Relaxed structures from a DFT study of Si2Cl6 adsorbed on Co/Si-terminated CoSi2(110)

They can include metastable forms and reference structures, such as a clean host or a free molecule. Learned potentials proposed many of the starting structures, and made any amorphous part.

A slab (Cl6Co30Si62), relaxed in rev-vdW-DF2 with the first 54 atoms held:
98
Lattice="11.3475 0 0 -3.7825 10.6985 0 0 0 27.5" pbc="T T F"
Co 0 0 6
Si 6.935 0.446 6
Si 9.456 1.337 6
Co 5.043 1.783 6
Si 0.63 2.229 6
Si 3.152 3.12 6
Co -1.261 3.566 6
Si 5.674 4.012 6
Si 8.195 4.904 6
Co 3.783 5.349 6
Si -0.63 5.795 6
Si 1.891 6.687 6
Co -2.522 7.132 6
Si 4.413 7.578 6
Si 6.935 8.47 6
Co 2.522 8.915 6
Si -1.891 9.361 6
Si 0.63 10.253 6
Si 1.261 0.446 7.891
Co 8.195 0.892 7.891
Si 3.783 1.337 7.891
Si 6.304 2.229 7.891
Co 1.891 2.675 7.891
Si 8.826 3.12 7.891
Si 0 4.012 7.891
Co 6.935 4.458 7.891
Si 2.522 4.904 7.891
Si 5.043 5.795 7.891
Co 0.63 6.241 7.891
Si 7.565 6.687 7.891
Si -1.261 7.578 7.891
Co 5.674 8.024 7.891
Si 1.261 8.47 7.891
Si 3.782 9.361 7.891
Co -0.63 9.807 7.891
Si 6.304 10.253 7.891
Co 0 0 9.783
Si 6.935 0.446 9.783
Si 9.456 1.337 9.783
Co 5.043 1.783 9.783
Si 0.63 2.229 9.783
Si 3.152 3.12 9.783
Co -1.261 3.566 9.783
Si 5.674 4.012 9.783
Si 8.195 4.904 9.783
Co 3.783 5.349 9.783
Si -0.63 5.795 9.783
Si 1.891 6.687 9.783
Co -2.522 7.132 9.783
Si 4.413 7.578 9.783
Si 6.935 8.47 9.783
Co 2.522 8.915 9.783
Si -1.891 9.361 9.783
Si 0.63 10.253 9.783
Co 1.895 2.681 11.602
Co 6.92 4.454 11.621
Co 0.646 6.237 11.61
Co -0.625 9.816 11.614
Si 1.262 0.453 11.689
Co 8.183 0.899 11.688
Si 3.797 1.349 11.728
Si 6.266 2.236 11.73
Si 8.83 3.142 11.69
Si -0.001 4.013 11.693
Si 2.547 4.908 11.733
Si 5.018 5.768 11.732
Si 7.585 6.674 11.691
Si -1.251 7.576 11.687
Co 5.669 8.009 11.684
Si 1.266 8.47 11.692
Si 3.77 9.357 11.688
Si 6.309 10.252 11.682
Co 0.022 0.009 13.547
Si 6.865 0.419 13.496
Si 9.54 1.372 13.485
Si 3.04 3.082 13.544
Si 8.168 4.891 13.547
Si 4.349 7.563 13.5
Si 7.02 8.491 13.487
Co 5.014 1.811 13.649
Si 0.681 2.268 13.584
Co -1.254 3.599 13.555
Si 5.747 4.04 13.557
Si -0.546 5.825 13.571
Si 1.829 6.667 13.56
Co -2.488 7.113 13.552
Co 2.504 8.908 13.568
Si -1.835 9.366 13.564
Si 0.573 10.225 13.551
Co 3.785 5.313 13.656
Cl 4.747 1.656 16.384
Cl 3.482 5.265 16.365
Cl 7.894 2.747 16.835
Cl 6.616 6.386 16.837
Si 5.981 2.861 17.537
Si 5.192 5.099 17.53
Cl 4.668 5.62 19.439
Cl 5.91 2.143 19.452

A slab (Cl6Co30Si62), relaxed in rev-vdW-DF2 with the first 54 atoms held:
98
Lattice="11.3475 0 0 -3.7825 10.6985 0 0 0 27.5" pbc="T T F"
Co 0 0 6
Si 6.935 0.446 6
Si 9.456 1.337 6
Co 5.043 1.783 6
Si 0.63 2.229 6
Si 3.152 3.12 6
Co -1.261 3.566 6
Si 5.674 4.012 6
Si 8.195 4.904 6
Co 3.783 5.349 6
Si -0.63 5.795 6
Si 1.891 6.687 6
Co -2.522 7.132 6
Si 4.413 7.578 6
Si 6.935 8.47 6
Co 2.522 8.915 6
Si -1.891 9.361 6
Si 0.63 10.253 6
Si 1.261 0.446 7.891
Co 8.195 0.892 7.891
Si 3.783 1.337 7.891
Si 6.304 2.229 7.891
Co 1.891 2.675 7.891
Si 8.826 3.12 7.891
Si 0 4.012 7.891
Co 6.935 4.458 7.891
Si 2.522 4.904 7.891
Si 5.043 5.795 7.891
Co 0.63 6.241 7.891
Si 7.565 6.687 7.891
Si -1.261 7.578 7.891
Co 5.674 8.024 7.891
Si 1.261 8.47 7.891
Si 3.782 9.361 7.891
Co -0.63 9.807 7.891
Si 6.304 10.253 7.891
Co 0 0 9.783
Si 6.935 0.446 9.783
Si 9.456 1.337 9.783
Co 5.043 1.783 9.783
Si 0.63 2.229 9.783
Si 3.152 3.12 9.783
Co -1.261 3.566 9.783
Si 5.674 4.012 9.783
Si 8.195 4.904 9.783
Co 3.783 5.349 9.783
Si -0.63 5.795 9.783
Si 1.891 6.687 9.783
Co -2.522 7.132 9.783
Si 4.413 7.578 9.783
Si 6.935 8.47 9.783
Co 2.522 8.915 9.783
Si -1.891 9.361 9.783
Si 0.63 10.253 9.783
Co 8.201 0.9 11.614
Co 6.938 4.464 11.601
Co 0.616 6.237 11.621
Co 5.69 8.02 11.609
Si 1.249 0.442 11.688
Si 3.787 1.336 11.682
Si 6.306 2.237 11.689
Co 1.879 2.682 11.689
Si 8.84 3.132 11.726
Si -0.038 4.019 11.729
Si 2.526 4.926 11.69
Si 5.043 5.797 11.694
Si 7.591 6.691 11.734
Si -1.287 7.551 11.733
Si 1.281 8.456 11.692
Si 3.793 9.359 11.687
Co -0.636 9.792 11.684
Si 6.309 10.253 11.692
Co 5.066 1.792 13.547
Si 0.559 2.202 13.495
Si 3.237 3.156 13.484
Si 8.083 4.864 13.544
Si 1.862 6.674 13.547
Si -1.955 9.347 13.5
Si 0.716 10.274 13.487
Si 6.99 0.45 13.563
Si 9.399 1.31 13.551
Co 10.057 3.594 13.647
Si 5.724 4.051 13.585
Co 3.789 5.383 13.555
Si -0.556 5.822 13.557
Si 4.499 7.609 13.572
Si 6.871 8.45 13.56
Co 2.556 8.895 13.552
Co 7.547 10.691 13.567
Co 8.828 7.096 13.659
Cl 8.525 7.05 16.349
Cl 9.783 3.439 16.392
Cl 1.585 4.526 16.832
Cl 0.313 8.169 16.832
Si -0.327 4.645 17.537
Si -1.115 6.883 17.521
Cl -1.648 7.407 19.427
Cl -0.394 3.935 19.456

A slab (Cl6Co30Si62), relaxed in rev-vdW-DF2 with the first 54 atoms held:
98
Lattice="11.3475 0 0 -3.7825 10.6985 0 0 0 27.5" pbc="T T F"
Co 0 0 6
Si 6.935 0.446 6
Si 9.456 1.337 6
Co 5.043 1.783 6
Si 0.63 2.229 6
Si 3.152 3.12 6
Co -1.261 3.566 6
Si 5.674 4.012 6
Si 8.195 4.904 6
Co 3.783 5.349 6
Si -0.63 5.795 6
Si 1.891 6.687 6
Co -2.522 7.132 6
Si 4.413 7.578 6
Si 6.935 8.47 6
Co 2.522 8.915 6
Si -1.891 9.361 6
Si 0.63 10.253 6
Si 1.261 0.446 7.891
Co 8.195 0.892 7.891
Si 3.783 1.337 7.891
Si 6.304 2.229 7.891
Co 1.891 2.675 7.891
Si 8.826 3.12 7.891
Si 0 4.012 7.891
Co 6.935 4.458 7.891
Si 2.522 4.904 7.891
Si 5.043 5.795 7.891
Co 0.63 6.241 7.891
Si 7.565 6.687 7.891
Si -1.261 7.578 7.891
Co 5.674 8.024 7.891
Si 1.261 8.47 7.891
Si 3.782 9.361 7.891
Co -0.63 9.807 7.891
Si 6.304 10.253 7.891
Co 0 0 9.783
Si 6.935 0.446 9.783
Si 9.456 1.337 9.783
Co 5.043 1.783 9.783
Si 0.63 2.229 9.783
Si 3.152 3.12 9.783
Co -1.261 3.566 9.783
Si 5.674 4.012 9.783
Si 8.195 4.904 9.783
Co 3.783 5.349 9.783
Si -0.63 5.795 9.783
Si 1.891 6.687 9.783
Co -2.522 7.132 9.783
Si 4.413 7.578 9.783
Si 6.935 8.47 9.783
Co 2.522 8.915 9.783
Si -1.891 9.361 9.783
Si 0.63 10.253 9.783
Co 8.206 0.89 11.616
Co 6.939 4.464 11.619
Co 5.67 8.025 11.605
Co -0.635 9.807 11.623
Si 1.245 0.425 11.711
Si 3.802 1.331 11.694
Si 6.31 2.227 11.693
Co 1.887 2.666 11.68
Si 8.831 3.12 11.697
Si -0.012 4.008 11.693
Si 2.528 4.905 11.688
Si 5.04 5.798 11.694
Co 0.62 6.246 11.682
Si 7.573 6.697 11.714
Si -1.29 7.587 11.715
Si 1.269 8.486 11.693
Si 3.778 9.362 11.697
Si 6.319 10.253 11.713
Si 0.571 2.202 13.508
Si 3.222 3.137 13.497
Si -0.699 5.781 13.506
Si 1.959 6.713 13.492
Si 6.832 8.438 13.543
Si 0.611 10.245 13.534
Si 7.011 0.473 13.569
Si 9.412 1.306 13.567
Co 5.073 1.77 13.562
Co 10.071 3.561 13.568
Si 5.726 4.021 13.56
Si 8.145 4.893 13.556
Co 3.8 5.356 13.558
Co 8.799 7.166 13.613
Si 4.462 7.612 13.578
Co 2.528 8.942 13.563
Si -1.828 9.387 13.551
Co 7.571 10.659 13.605
Cl 8.431 7.135 16.651
Cl 7.428 10.349 16.752
Cl 0.674 8.249 16.94
Cl 3.474 0.754 17.075
Si -2.799 8.906 17.702
Si -0.542 9.591 17.896
Cl 7.749 8.596 19.56
Cl -0.029 9.658 19.877

A slab (Cl6Co30Si62), relaxed in rev-vdW-DF2 with the first 54 atoms held:
98
Lattice="11.3475 0 0 -3.7825 10.6985 0 0 0 27.5" pbc="T T F"
Co 0 0 6
Si 6.935 0.446 6
Si 9.456 1.337 6
Co 5.043 1.783 6
Si 0.63 2.229 6
Si 3.152 3.12 6
Co -1.261 3.566 6
Si 5.674 4.012 6
Si 8.195 4.904 6
Co 3.783 5.349 6
Si -0.63 5.795 6
Si 1.891 6.687 6
Co -2.522 7.132 6
Si 4.413 7.578 6
Si 6.935 8.47 6
Co 2.522 8.915 6
Si -1.891 9.361 6
Si 0.63 10.253 6
Si 1.261 0.446 7.891
Co 8.195 0.892 7.891
Si 3.783 1.337 7.891
Si 6.304 2.229 7.891
Co 1.891 2.675 7.891
Si 8.826 3.12 7.891
Si 0 4.012 7.891
Co 6.935 4.458 7.891
Si 2.522 4.904 7.891
Si 5.043 5.795 7.891
Co 0.63 6.241 7.891
Si 7.565 6.687 7.891
Si -1.261 7.578 7.891
Co 5.674 8.024 7.891
Si 1.261 8.47 7.891
Si 3.782 9.361 7.891
Co -0.63 9.807 7.891
Si 6.304 10.253 7.891
Co 0 0 9.783
Si 6.935 0.446 9.783
Si 9.456 1.337 9.783
Co 5.043 1.783 9.783
Si 0.63 2.229 9.783
Si 3.152 3.12 9.783
Co -1.261 3.566 9.783
Si 5.674 4.012 9.783
Si 8.195 4.904 9.783
Co 3.783 5.349 9.783
Si -0.63 5.795 9.783
Si 1.891 6.687 9.783
Co -2.522 7.132 9.783
Si 4.413 7.578 9.783
Si 6.935 8.47 9.783
Co 2.522 8.915 9.783
Si -1.891 9.361 9.783
Si 0.63 10.253 9.783
Co 8.197 0.896 11.609
Co 6.943 4.461 11.609
Co 5.678 8.021 11.612
Si 1.245 0.444 11.689
Si 3.794 1.343 11.689
Si 6.303 2.234 11.693
Co 1.886 2.676 11.669
Si 8.839 3.126 11.721
Si -0.026 4.002 11.715
Si 2.534 4.909 11.692
Si 5.044 5.792 11.695
Co 0.621 6.235 11.669
Si 7.578 6.69 11.717
Si -1.282 7.569 11.709
Si 1.275 8.468 11.689
Si 3.784 9.362 11.691
Co -0.631 9.803 11.675
Si 6.307 10.252 11.692
Si 9.391 1.292 13.543
Si 0.6 2.207 13.506
Si 3.198 3.135 13.511
Si -0.659 5.785 13.51
Si 1.94 6.7 13.512
Si -1.947 9.359 13.489
Si 0.695 10.274 13.501
Si 6.992 0.468 13.565
Co 5.06 1.795 13.559
Co 10.071 3.559 13.624
Si 5.739 4.039 13.57
Si 8.114 4.878 13.562
Co 3.8 5.353 13.563
Co 8.812 7.127 13.612
Si 4.474 7.597 13.564
Si 6.861 8.456 13.555
Co 2.542 8.917 13.558
Co 7.546 10.695 13.571
Cl 9.957 3.099 16.488
Cl -2.457 7.627 16.562
Cl 0.741 5.576 17.232
Cl 6.841 5.133 17.452
Si -0.958 4.607 17.831
Si 8.577 6.106 17.917
Cl -0.673 3.762 19.672
Cl 8.454 6.921 19.79

A slab (Cl6Co30Si62), relaxed in rev-vdW-DF2 with the first 54 atoms held:
98
Lattice="11.3475 0 0 -3.7825 10.6985 0 0 0 27.5" pbc="T T F"
Co 0 0 6
Si 6.935 0.446 6
Si 9.456 1.337 6
Co 5.043 1.783 6
Si 0.63 2.229 6
Si 3.152 3.12 6
Co -1.261 3.566 6
Si 5.674 4.012 6
Si 8.195 4.904 6
Co 3.783 5.349 6
Si -0.63 5.795 6
Si 1.891 6.687 6
Co -2.522 7.132 6
Si 4.413 7.578 6
Si 6.935 8.47 6
Co 2.522 8.915 6
Si -1.891 9.361 6
Si 0.63 10.253 6
Si 1.261 0.446 7.891
Co 8.195 0.892 7.891
Si 3.783 1.337 7.891
Si 6.304 2.229 7.891
Co 1.891 2.675 7.891
Si 8.826 3.12 7.891
Si 0 4.012 7.891
Co 6.935 4.458 7.891
Si 2.522 4.904 7.891
Si 5.043 5.795 7.891
Co 0.63 6.241 7.891
Si 7.565 6.687 7.891
Si -1.261 7.578 7.891
Co 5.674 8.024 7.891
Si 1.261 8.47 7.891
Si 3.782 9.361 7.891
Co -0.63 9.807 7.891
Si 6.304 10.253 7.891
Co 0 0 9.783
Si 6.935 0.446 9.783
Si 9.456 1.337 9.783
Co 5.043 1.783 9.783
Si 0.63 2.229 9.783
Si 3.152 3.12 9.783
Co -1.261 3.566 9.783
Si 5.674 4.012 9.783
Si 8.195 4.904 9.783
Co 3.783 5.349 9.783
Si -0.63 5.795 9.783
Si 1.891 6.687 9.783
Co -2.522 7.132 9.783
Si 4.413 7.578 9.783
Si 6.935 8.47 9.783
Co 2.522 8.915 9.783
Si -1.891 9.361 9.783
Si 0.63 10.253 9.783
Co 8.184 0.894 11.612
Co 1.893 2.674 11.632
Co 6.935 4.454 11.6
Co 5.67 8.02 11.616
Si 1.241 0.452 11.695
Si 3.802 1.357 11.712
Si 6.289 2.23 11.719
Si 8.832 3.119 11.697
Si -0.008 3.998 11.694
Si 2.549 4.899 11.708
Si 5.039 5.786 11.712
Co 0.638 6.237 11.684
Si 7.567 6.684 11.692
Si -1.266 7.577 11.687
Si 1.276 8.473 11.694
Si 3.78 9.362 11.697
Co -0.626 9.816 11.685
Si 6.3 10.256 11.695
Si 3.111 3.105 13.529
Si -0.692 5.77 13.506
Si 1.965 6.703 13.503
Si -1.965 9.344 13.498
Si 0.702 10.28 13.499
Co 11.323 0.014 13.564
Si 6.993 0.478 13.572
Si 9.383 1.311 13.559
Co 5.045 1.822 13.613
Si 0.645 2.236 13.55
Co 10.086 3.546 13.564
Si 5.784 4.054 13.564
Si 8.147 4.872 13.553
Co 3.813 5.321 13.601
Co 8.812 7.127 13.554
Si 4.474 7.589 13.565
Si 6.88 8.46 13.558
Co 2.545 8.923 13.568
Cl 4.875 1.849 16.656
Cl 3.696 5.002 16.778
Cl 8.418 3.138 17.028
Cl 7.244 6.283 17.02
Si 4.899 3.62 17.715
Si 7.111 4.444 17.91
Cl 4.129 3.254 19.576
Cl 7.584 4.628 19.893
